Relaxed structures from a DFT study of the etch step (*Ge)2(*SiH)GeH + H2O(g) → (*Ge)2GeH(OH) + *SiH2 (H2O breaking the Ge-Si dimer bond) on Si0.5Ge0.5(100)-(2×1), with one H on each dimer atom

They can include metastable forms and reference structures, such as a clean host or a free molecule. Learned potentials proposed many of the starting structures, and made any amorphous part.

A slab (Ge28H26OSi28), relaxed in r2SCAN+rVV10 with the first 32 atoms held:
83
Lattice="11.0667 0 0 0 11.0667 0 0 0 27.5" pbc="T T F"
H 3.598 0.842 6.015
H 9.121 0.841 6.005
H 4.704 1.916 6.021
H 10.257 1.954 6.036
H 0.807 3.582 6.037
H 6.372 3.599 6.017
H 1.93 4.685 6.029
H 7.483 4.721 6.046
H 9.133 6.326 6.044
H 3.584 6.371 6
H 4.724 7.489 6.036
H 10.237 7.505 6.044
H 0.831 9.102 6.049
H 6.342 9.119 6.042
H 1.928 10.234 6.017
H 7.467 10.225 6.018
Ge 2.767 0 6.959
Ge 8.3 0 6.959
Si 0 2.767 6.959
Ge 5.533 2.767 6.959
Ge 2.767 5.533 6.959
Si 8.3 5.533 6.959
Si 0 8.3 6.959
Si 5.533 8.3 6.959
Si 1.383 1.383 8.343
Ge 6.917 1.383 8.343
Si 4.15 4.15 8.343
Ge 9.683 4.15 8.343
Si 1.383 6.917 8.343
Si 6.917 6.917 8.343
Ge 4.15 9.683 8.343
Ge 9.683 9.683 8.343
Si 2.724 2.806 9.674
Si 0.05 5.513 9.703
Ge 5.534 5.534 9.72
Ge 2.753 8.279 9.741
Si 8.259 8.303 9.688
Si 5.55 11.047 9.715
Ge 11.064 0.046 9.76
Ge 8.333 2.74 9.787
Ge 4.118 1.384 10.984
Ge 9.666 6.901 10.987
Si 1.366 4.126 11.135
Si 6.933 4.163 11.058
Si 1.394 9.701 11.056
Si 9.713 1.395 11.23
Ge 4.164 6.92 11.219
Ge 6.911 9.67 11.17
Ge 5.538 2.773 12.363
Si 8.281 5.541 12.355
Ge 11.047 8.33 12.366
Si 2.767 11.057 12.354
Si 0.034 2.76 12.58
Ge 2.729 5.492 12.609
Si 5.541 8.308 12.637
Ge 8.341 11.059 12.645
Si 1.455 1.283 13.822
Si 6.987 6.835 13.84
Si 4.081 9.772 13.833
Ge 6.834 1.443 13.935
Ge 4.227 4.079 13.938
Ge 9.629 4.231 13.851
Ge 1.289 6.987 13.918
Si 9.783 9.615 13.925
Si 4.983 0.468 15.091
Ge 3.25 2.188 15.138
Si 6.064 5.077 15.11
Si 10.535 6.039 15.126
Ge 8.81 7.766 15.105
Ge 2.268 8.873 15.119
Si 0.516 10.589 15.083
Ge 7.775 3.327 15.167
H 5.323 0.056 16.493
H 5.713 5.496 16.499
H 10.869 5.65 16.528
H 0.193 10.993 16.481
O 8.36 0.048 16.61
H 2.833 2.523 16.579
H 8.177 2.995 16.611
H 8.387 8.111 16.55
H 2.675 8.526 16.561
H 7.424 0.18 16.798
H 8.522 10.198 16.859

A slab (Ge28H26OSi28), relaxed in r2SCAN+rVV10 with the first 32 atoms held:
83
Lattice="11.0667 0 0 0 11.0667 0 0 0 27.5" pbc="T T F"
H 3.598 0.842 6.015
H 9.121 0.841 6.005
H 4.704 1.916 6.021
H 10.257 1.954 6.036
H 0.807 3.582 6.037
H 6.372 3.599 6.017
H 1.93 4.685 6.029
H 7.483 4.721 6.046
H 9.133 6.326 6.044
H 3.584 6.371 6
H 4.724 7.489 6.036
H 10.237 7.505 6.044
H 0.831 9.102 6.049
H 6.342 9.119 6.042
H 1.928 10.234 6.017
H 7.467 10.225 6.018
Ge 2.767 0 6.959
Ge 8.3 0 6.959
Si 0 2.767 6.959
Ge 5.533 2.767 6.959
Ge 2.767 5.533 6.959
Si 8.3 5.533 6.959
Si 0 8.3 6.959
Si 5.533 8.3 6.959
Si 1.383 1.383 8.343
Ge 6.917 1.383 8.343
Si 4.15 4.15 8.343
Ge 9.683 4.15 8.343
Si 1.383 6.917 8.343
Si 6.917 6.917 8.343
Ge 4.15 9.683 8.343
Ge 9.683 9.683 8.343
Si 2.726 2.806 9.675
Si 0.052 5.512 9.703
Ge 5.534 5.532 9.721
Ge 2.754 8.277 9.741
Si 8.258 8.304 9.688
Si 5.55 11.048 9.715
Ge 11.063 0.046 9.759
Ge 8.331 2.741 9.786
Ge 4.121 1.387 10.989
Ge 9.665 6.9 10.983
Si 1.37 4.127 11.135
Si 6.933 4.163 11.061
Si 1.395 9.701 11.051
Si 9.712 1.398 11.228
Ge 4.164 6.918 11.221
Ge 6.906 9.668 11.17
Ge 5.536 2.778 12.375
Si 8.281 5.544 12.354
Ge 11.052 8.325 12.359
Si 2.768 11.054 12.35
Si 0.034 2.765 12.575
Ge 2.734 5.49 12.617
Si 5.54 8.303 12.639
Ge 8.338 11.061 12.64
Si 1.452 1.284 13.811
Ge 9.631 4.236 13.846
Si 6.987 6.832 13.841
Si 4.081 9.773 13.831
Ge 6.832 1.444 13.947
Ge 1.286 6.986 13.922
Si 9.779 9.605 13.91
Ge 4.233 4.084 13.962
Si 4.987 0.456 15.106
Ge 3.25 2.174 15.129
Si 6.069 5.085 15.136
Si 10.525 6.048 15.126
Ge 8.798 7.777 15.114
Ge 2.266 8.876 15.118
Si 0.51 10.589 15.065
Ge 7.78 3.336 15.169
H 5.319 0.023 16.498
H 5.733 5.535 16.514
H 10.864 5.651 16.525
H 8.377 8.143 16.547
H 0.169 11.005 16.46
H 2.796 2.495 16.568
H 8.233 2.992 16.598
H 2.665 8.539 16.564
O 5.533 2.844 17.606
H 4.674 2.453 17.791
H 6.169 2.178 17.882

A slab (Ge28H26OSi28), relaxed in r2SCAN+rVV10 with the first 32 atoms held:
83
Lattice="11.0667 0 0 0 11.0667 0 0 0 27.5" pbc="T T F"
H 3.598 0.842 6.015
H 9.121 0.841 6.005
H 4.704 1.916 6.021
H 10.257 1.954 6.036
H 0.807 3.582 6.037
H 6.372 3.599 6.017
H 1.93 4.685 6.029
H 7.483 4.721 6.046
H 9.133 6.326 6.044
H 3.584 6.371 6
H 4.724 7.489 6.036
H 10.237 7.505 6.044
H 0.831 9.102 6.049
H 6.342 9.119 6.042
H 1.928 10.234 6.017
H 7.467 10.225 6.018
Ge 2.767 0 6.959
Ge 8.3 0 6.959
Si 0 2.767 6.959
Ge 5.533 2.767 6.959
Ge 2.767 5.533 6.959
Si 8.3 5.533 6.959
Si 0 8.3 6.959
Si 5.533 8.3 6.959
Si 1.383 1.383 8.343
Ge 6.917 1.383 8.343
Si 4.15 4.15 8.343
Ge 9.683 4.15 8.343
Si 1.383 6.917 8.343
Si 6.917 6.917 8.343
Ge 4.15 9.683 8.343
Ge 9.683 9.683 8.343
Si 2.724 2.807 9.675
Si 0.05 5.512 9.702
Ge 5.533 5.534 9.721
Ge 2.753 8.278 9.742
Si 8.258 8.303 9.688
Si 5.55 11.047 9.714
Ge 11.064 0.046 9.76
Ge 8.333 2.74 9.787
Ge 4.117 1.383 10.984
Ge 9.665 6.9 10.985
Si 1.366 4.127 11.135
Si 6.934 4.163 11.059
Si 1.395 9.702 11.056
Si 9.715 1.398 11.23
Ge 4.163 6.92 11.221
Ge 6.906 9.667 11.17
Ge 5.537 2.773 12.362
Si 8.282 5.542 12.355
Ge 11.052 8.324 12.362
Si 2.768 11.056 12.356
Si 0.036 2.764 12.582
Ge 2.728 5.493 12.613
Si 5.537 8.307 12.641
Ge 8.34 11.059 12.637
Si 1.458 1.286 13.823
Si 6.993 6.841 13.84
Si 4.081 9.776 13.839
Ge 6.828 1.439 13.933
Ge 4.222 4.072 13.941
Ge 9.63 4.238 13.852
Ge 1.284 6.986 13.926
Si 9.781 9.607 13.913
Si 4.996 0.457 15.113
Ge 3.259 2.176 15.146
Si 6.069 5.07 15.093
Si 10.524 6.048 15.137
Ge 8.801 7.78 15.122
Ge 2.265 8.875 15.122
Si 0.51 10.59 15.072
Ge 7.783 3.317 15.167
H 5.346 0.042 16.503
H 5.701 5.507 16.479
H 10.865 5.651 16.534
H 0.166 11.001 16.465
H 2.833 2.524 16.581
H 8.186 2.981 16.607
H 8.37 8.15 16.55
H 2.664 8.533 16.567
H 6.631 4.797 18.089
O 7.107 4.322 18.779
H 6.807 4.726 19.597

A slab (Ge28H26OSi28), relaxed in r2SCAN+rVV10 with the first 32 atoms held:
83
Lattice="11.0667 0 0 0 11.0667 0 0 0 27.5" pbc="T T F"
H 3.598 0.842 6.015
H 9.121 0.841 6.005
H 4.704 1.916 6.021
H 10.257 1.954 6.036
H 0.807 3.582 6.037
H 6.372 3.599 6.017
H 1.93 4.685 6.029
H 7.483 4.721 6.046
H 9.133 6.326 6.044
H 3.584 6.371 6
H 4.724 7.489 6.036
H 10.237 7.505 6.044
H 0.831 9.102 6.049
H 6.342 9.119 6.042
H 1.928 10.234 6.017
H 7.467 10.225 6.018
Ge 2.767 0 6.959
Ge 8.3 0 6.959
Si 0 2.767 6.959
Ge 5.533 2.767 6.959
Ge 2.767 5.533 6.959
Si 8.3 5.533 6.959
Si 0 8.3 6.959
Si 5.533 8.3 6.959
Si 1.383 1.383 8.343
Ge 6.917 1.383 8.343
Si 4.15 4.15 8.343
Ge 9.683 4.15 8.343
Si 1.383 6.917 8.343
Si 6.917 6.917 8.343
Ge 4.15 9.683 8.343
Ge 9.683 9.683 8.343
Si 2.723 2.807 9.674
Si 0.048 5.512 9.703
Ge 5.535 5.534 9.722
Ge 2.755 8.278 9.741
Si 8.258 8.301 9.688
Si 5.55 11.045 9.713
Ge 11.064 0.048 9.76
Ge 8.333 2.743 9.787
Ge 4.116 1.382 10.979
Ge 9.663 6.898 10.989
Si 1.364 4.127 11.135
Si 6.937 4.166 11.063
Si 1.396 9.702 11.052
Si 9.715 1.402 11.23
Ge 4.165 6.92 11.222
Ge 6.906 9.663 11.169
Ge 5.534 2.773 12.354
Si 8.282 5.545 12.37
Ge 11.053 8.326 12.356
Si 2.768 11.056 12.353
Si 0.034 2.767 12.586
Ge 2.725 5.495 12.608
Si 5.541 8.303 12.646
Ge 8.343 11.055 12.629
Si 1.458 1.285 13.821
Si 4.079 9.773 13.836
Ge 6.824 1.429 13.918
Ge 4.22 4.073 13.931
Ge 9.639 4.247 13.871
Si 6.997 6.844 13.862
Ge 1.278 6.983 13.92
Si 9.78 9.605 13.906
Si 4.992 0.456 15.105
Ge 3.258 2.179 15.139
Ge 7.766 3.313 15.144
Si 6.056 5.068 15.102
Ge 8.808 7.792 15.14
Ge 2.262 8.87 15.116
Si 0.508 10.588 15.066
Si 10.53 6.061 15.159
H 5.349 0.047 16.496
H 5.676 5.461 16.495
H 10.925 5.665 16.539
H 0.164 10.998 16.46
H 2.837 2.526 16.576
H 8.152 2.932 16.59
H 8.381 8.212 16.551
H 2.663 8.53 16.561
O 8.365 5.646 17.737
H 8.402 4.687 17.818
H 7.431 5.854 17.836

A slab (Ge28H26OSi28), relaxed in r2SCAN+rVV10 with the first 32 atoms held:
83
Lattice="11.0667 0 0 0 11.0667 0 0 0 27.5" pbc="T T F"
H 3.598 0.842 6.015
H 9.121 0.841 6.005
H 4.704 1.916 6.021
H 10.257 1.954 6.036
H 0.807 3.582 6.037
H 6.372 3.599 6.017
H 1.93 4.685 6.029
H 7.483 4.721 6.046
H 9.133 6.326 6.044
H 3.584 6.371 6
H 4.724 7.489 6.036
H 10.237 7.505 6.044
H 0.831 9.102 6.049
H 6.342 9.119 6.042
H 1.928 10.234 6.017
H 7.467 10.225 6.018
Ge 2.767 0 6.959
Ge 8.3 0 6.959
Si 0 2.767 6.959
Ge 5.533 2.767 6.959
Ge 2.767 5.533 6.959
Si 8.3 5.533 6.959
Si 0 8.3 6.959
Si 5.533 8.3 6.959
Si 1.383 1.383 8.343
Ge 6.917 1.383 8.343
Si 4.15 4.15 8.343
Ge 9.683 4.15 8.343
Si 1.383 6.917 8.343
Si 6.917 6.917 8.343
Ge 4.15 9.683 8.343
Ge 9.683 9.683 8.343
Si 2.744 2.799 9.674
Si 0.033 5.518 9.704
Ge 5.528 5.538 9.724
Ge 2.753 8.279 9.74
Si 8.266 8.283 9.688
Si 5.543 11.065 9.713
Ge 11.064 0.046 9.759
Ge 8.335 2.738 9.787
Ge 4.148 1.412 11.031
Ge 9.64 6.873 11.033
Si 1.369 4.126 11.09
Si 6.935 4.165 11.056
Si 1.396 9.704 11.053
Ge 6.906 9.665 11.12
Si 9.716 1.397 11.231
Ge 4.156 6.924 11.225
Ge 5.578 2.823 12.434
Si 8.233 5.505 12.425
Ge 11.05 8.323 12.36
Si 2.771 11.064 12.355
Si 0.065 2.776 12.545
Ge 2.7 5.477 12.583
Si 5.547 8.341 12.605
Ge 8.327 11.026 12.598
Si 1.46 1.293 13.816
Si 6.95 6.883 13.85
Si 4.083 9.781 13.829
Ge 6.841 1.386 13.939
Ge 9.676 4.22 13.857
Ge 1.28 6.977 13.916
Si 9.777 9.607 13.903
Ge 4.19 4.113 13.954
Si 4.981 0.457 15.122
Ge 3.252 2.19 15.146
Si 10.521 6.057 15.144
Ge 8.791 7.789 15.12
Ge 2.267 8.868 15.103
Si 0.516 10.585 15.055
Ge 8.499 2.596 15.247
Si 5.483 5.667 15.229
H 9.548 1.559 15.712
H 4.526 6.651 15.816
H 6.199 4.989 16.337
H 5.326 0.038 16.513
H 10.867 5.67 16.542
H 0.194 10.974 16.459
H 2.82 2.517 16.584
H 8.383 8.166 16.553
H 2.66 8.536 16.551
O 7.864 3.331 16.763
H 8.283 2.922 17.526

A slab (Ge28H26OSi28), relaxed in r2SCAN+rVV10 with the first 32 atoms held:
83
Lattice="11.0667 0 0 0 11.0667 0 0 0 27.5" pbc="T T F"
H 3.598 0.842 6.015
H 9.121 0.841 6.005
H 4.704 1.916 6.021
H 10.257 1.954 6.036
H 0.807 3.582 6.037
H 6.372 3.599 6.017
H 1.93 4.685 6.029
H 7.483 4.721 6.046
H 9.133 6.326 6.044
H 3.584 6.371 6
H 4.724 7.489 6.036
H 10.237 7.505 6.044
H 0.831 9.102 6.049
H 6.342 9.119 6.042
H 1.928 10.234 6.017
H 7.467 10.225 6.018
Ge 2.767 0 6.959
Ge 8.3 0 6.959
Si 0 2.767 6.959
Ge 5.533 2.767 6.959
Ge 2.767 5.533 6.959
Si 8.3 5.533 6.959
Si 0 8.3 6.959
Si 5.533 8.3 6.959
Si 1.383 1.383 8.343
Ge 6.917 1.383 8.343
Si 4.15 4.15 8.343
Ge 9.683 4.15 8.343
Si 1.383 6.917 8.343
Si 6.917 6.917 8.343
Ge 4.15 9.683 8.343
Ge 9.683 9.683 8.343
Si 2.744 2.799 9.674
Si 0.033 5.518 9.704
Ge 5.529 5.538 9.724
Ge 2.753 8.279 9.74
Si 8.266 8.283 9.688
Si 5.543 11.065 9.713
Ge 11.064 0.047 9.759
Ge 8.335 2.738 9.788
Ge 4.148 1.412 11.031
Ge 9.64 6.873 11.033
Si 1.37 4.127 11.09
Si 6.935 4.165 11.056
Si 1.397 9.704 11.053
Ge 6.906 9.665 11.12
Si 9.716 1.396 11.231
Ge 4.157 6.923 11.226
Ge 5.577 2.823 12.433
Si 8.233 5.505 12.426
Ge 11.051 8.323 12.36
Si 2.772 11.064 12.355
Si 0.066 2.775 12.545
Ge 2.7 5.477 12.583
Si 5.549 8.34 12.605
Ge 8.326 11.027 12.599
Si 1.461 1.293 13.816
Si 4.084 9.78 13.829
Ge 6.844 1.39 13.939
Ge 9.68 4.22 13.855
Si 6.951 6.882 13.852
Ge 1.281 6.978 13.915
Si 9.778 9.607 13.903
Ge 4.19 4.112 13.954
Si 4.983 0.458 15.119
Ge 3.253 2.189 15.146
Si 10.525 6.056 15.145
Ge 8.793 7.788 15.121
Ge 2.267 8.869 15.103
Si 0.515 10.586 15.056
Ge 8.505 2.604 15.245
Si 5.47 5.679 15.229
H 9.539 1.554 15.717
H 4.502 6.674 15.778
H 6.165 5.023 16.363
H 5.33 0.041 16.51
H 10.875 5.67 16.542
H 0.192 10.976 16.46
H 2.82 2.515 16.584
H 8.385 8.166 16.553
H 2.658 8.537 16.551
O 7.902 3.388 16.748
H 8.079 2.829 17.511

A slab (Ge28H26OSi28), relaxed in r2SCAN+rVV10 with the first 32 atoms held:
83
Lattice="11.0667 0 0 0 11.0667 0 0 0 27.5" pbc="T T F"
H 3.598 0.842 6.015
H 9.121 0.841 6.006
H 4.704 1.916 6.021
H 10.257 1.954 6.036
H 0.807 3.582 6.037
H 6.372 3.599 6.017
H 1.93 4.685 6.029
H 7.483 4.721 6.046
H 9.133 6.326 6.044
H 3.584 6.371 6
H 4.724 7.488 6.036
H 10.237 7.505 6.044
H 0.831 9.102 6.049
H 6.342 9.119 6.042
H 1.928 10.234 6.017
H 7.467 10.225 6.018
Ge 2.767 0 6.959
Ge 8.3 0 6.959
Si 0 2.767 6.959
Ge 5.533 2.767 6.959
Ge 2.767 5.533 6.959
Si 8.3 5.533 6.959
Si 0 8.3 6.959
Si 5.533 8.3 6.959
Si 1.383 1.383 8.343
Ge 6.917 1.383 8.343
Si 4.15 4.15 8.343
Ge 9.683 4.15 8.343
Si 1.383 6.917 8.343
Si 6.917 6.917 8.343
Ge 4.15 9.683 8.343
Ge 9.683 9.683 8.343
Si 2.744 2.799 9.674
Si 0.032 5.518 9.704
Ge 5.529 5.538 9.723
Ge 2.752 8.28 9.74
Si 8.266 8.283 9.688
Si 5.543 11.065 9.713
Ge 11.063 0.047 9.76
Ge 8.335 2.738 9.788
Ge 4.148 1.411 11.03
Ge 9.64 6.873 11.033
Si 1.368 4.124 11.09
Si 6.935 4.165 11.056
Si 1.396 9.704 11.053
Ge 6.908 9.667 11.119
Si 9.716 1.396 11.233
Ge 4.157 6.923 11.224
Ge 5.584 2.817 12.433
Si 8.237 5.501 12.425
Ge 11.05 8.323 12.36
Si 2.771 11.064 12.355
Si 0.063 2.777 12.548
Ge 2.696 5.48 12.58
Si 5.545 8.344 12.602
Ge 8.326 11.027 12.601
Si 1.458 1.291 13.816
Si 6.961 6.893 13.842
Si 4.082 9.782 13.829
Ge 6.846 1.389 13.946
Ge 4.18 4.098 13.945
Ge 9.672 4.215 13.864
Ge 1.279 6.98 13.916
Si 9.779 9.609 13.903
Si 4.985 0.453 15.123
Si 10.524 6.053 15.145
Ge 8.798 7.791 15.124
Ge 2.266 8.87 15.104
Si 0.515 10.586 15.059
Ge 3.25 2.181 15.152
Si 5.448 5.697 15.188
Ge 8.504 2.59 15.272
H 9.555 1.554 15.709
H 4.49 6.682 15.77
H 6.119 5.075 16.367
H 5.327 0.034 16.513
H 10.871 5.671 16.543
H 0.192 10.976 16.462
H 2.821 2.52 16.587
H 8.379 8.166 16.554
H 2.661 8.535 16.55
H 7.286 3.885 16.773
O 7.972 3.213 16.859
